Relaxed point defects in V3Ga2C (P4132)

Each is one defect in a periodic cell, named by the atoms that it adds and removes. Nearby atoms may have rearranged, and its site needn't be the most stable one. Unless it was free, the lattice is the bulk crystal's, which may come from another functional.

One interstitial S atom (C16Ga32SV48), relaxed in r2SCAN with the lattice free:
97
Lattice="6.6081 6.6796 -6.6589 -6.5932 6.6647 -6.6588 -6.5932 6.6737 6.6678" pbc="T T T"
Ga 1.208 12.103 -11.224
V -1.341 13.05 -10.798
V -2.43 15.265 -9.7
Ga -3.726 12.872 -9.513
V 1.956 10.259 -9.163
Ga -2.072 11.199 -8.776
V 0.318 12.474 -8.602
V -0.235 9.148 -8.063
Ga 2.143 7.887 -7.865
Ga -4.495 14.555 -7.883
C -5.719 10.75 -7.454
C 0.855 10.817 -7.499
V -1.883 13.603 -7.509
Ga -2.814 9.51 -7.156
Ga -2.809 16.193 -7.141
V -4.094 11.915 -6.942
V -0.803 11.375 -6.399
Ga -6.125 7.11 -6.217
Ga 0.504 7.093 -6.219
Ga -6.092 13.723 -6.209
V -5.203 9.662 -5.872
C -2.453 12.511 -5.859
V -5.197 16.387 -5.855
C 4.153 5.842 -5.81
V 1.411 9.713 -5.844
Ga -1.162 8.756 -5.505
V -3.577 7.42 -5.384
Ga -7.756 8.77 -5.429
Ga -7.676 15.413 -5.412
V 3.064 7.498 -5.264
V -3.547 14.181 -5.299
V -2.989 10.847 -4.779
Ga 1.234 5.426 -4.543
Ga -5.369 12.071 -4.543
V -1.345 6.257 -4.357
C -4.121 9.163 -4.27
C 2.528 9.189 -4.177
V -1.34 13.066 -4.21
C -4.11 15.843 -4.184
V -7.923 13.031 -4.14
Ga -0.425 10.477 -3.871
Ga -6.98 10.406 -3.764
Ga -7.02 17.116 -3.768
V 0.965 8.076 -3.674
V -5.704 8.02 -3.601
V -5.728 14.709 -3.613
V -2.612 8.426 -3.298
V -2.457 15.288 -3.068
V -9.011 15.255 -3.039
Ga -3.745 6.122 -2.903
Ga -10.301 12.846 -2.867
Ga -3.782 12.943 -2.914
V 1.96 3.561 -2.517
C -7.37 7.476 -2.496
V -4.471 10.229 -2.464
V 1.943 10.283 -2.501
C -7.352 14.139 -2.486
C -0.814 14.177 -2.512
S -0.778 7.422 -2.445
Ga -2.076 4.49 -2.126
Ga -8.65 11.175 -2.132
Ga -1.994 11.6 -2.13
C -2.517 9.768 -1.981
V 0.361 5.581 -1.947
V -6.255 12.463 -1.943
V 0.331 12.543 -1.942
V -0.255 2.46 -1.412
V -6.802 9.14 -1.387
V -0.548 9.479 -1.431
Ga -4.452 7.789 -1.198
Ga -11.061 14.515 -1.235
C 0.828 10.85 -0.851
V -8.476 13.573 -0.861
C -5.684 10.796 -0.844
V -1.897 13.687 -0.767
V -1.953 6.847 -0.612
Ga -2.813 2.858 -0.448
V -4.089 5.236 -0.272
V -10.717 11.908 -0.315
V -4.112 11.985 -0.24
Ga -2.889 9.526 -0.108
V -7.365 11.352 0.241
V -0.789 4.667 0.296
V -0.775 11.433 0.34
Ga -6.125 7.096 0.459
C -9.072 12.435 0.764
C -2.463 5.733 0.911
V -5.212 9.706 0.861
Ga -7.771 8.775 1.187
V -3.552 7.463 1.413
V -9.601 10.794 1.912
V -2.985 4.122 1.972
V -2.988 10.882 2.008
Ga -5.362 5.45 2.12
C -4.071 9.147 2.509
Ga -7.026 10.413 2.858
V -5.747 8.026 3.035
